Relaxed point defects in PrLaMg4 (P4/nmm)

Each is one defect in a periodic cell, named by the atoms that it adds and removes. Nearby atoms may have rearranged, and its site needn't be the most stable one. Unless it was free, the lattice is the bulk crystal's, which may come from another functional.

One interstitial H atom (HLa2Mg8Pr2, net moment 0.9 μB), relaxed in r2SCAN with the lattice free:
13
Lattice="5.28 0 0 0 5.28 0 0 0 11.8281" pbc="T T T"
H 1.334 3.948 0.009
Pr 3.974 3.948 0.238
Mg 3.974 1.308 2.129
Mg 1.334 3.948 2.225
La 1.334 1.308 4.064
Mg 3.974 3.948 4.068
Mg 3.974 1.308 5.923
Mg 1.334 3.948 5.923
Mg 1.334 1.308 7.779
La 3.974 3.948 7.783
Mg 1.334 3.948 9.622
Mg 3.974 1.308 9.718
Pr 1.334 1.308 11.609
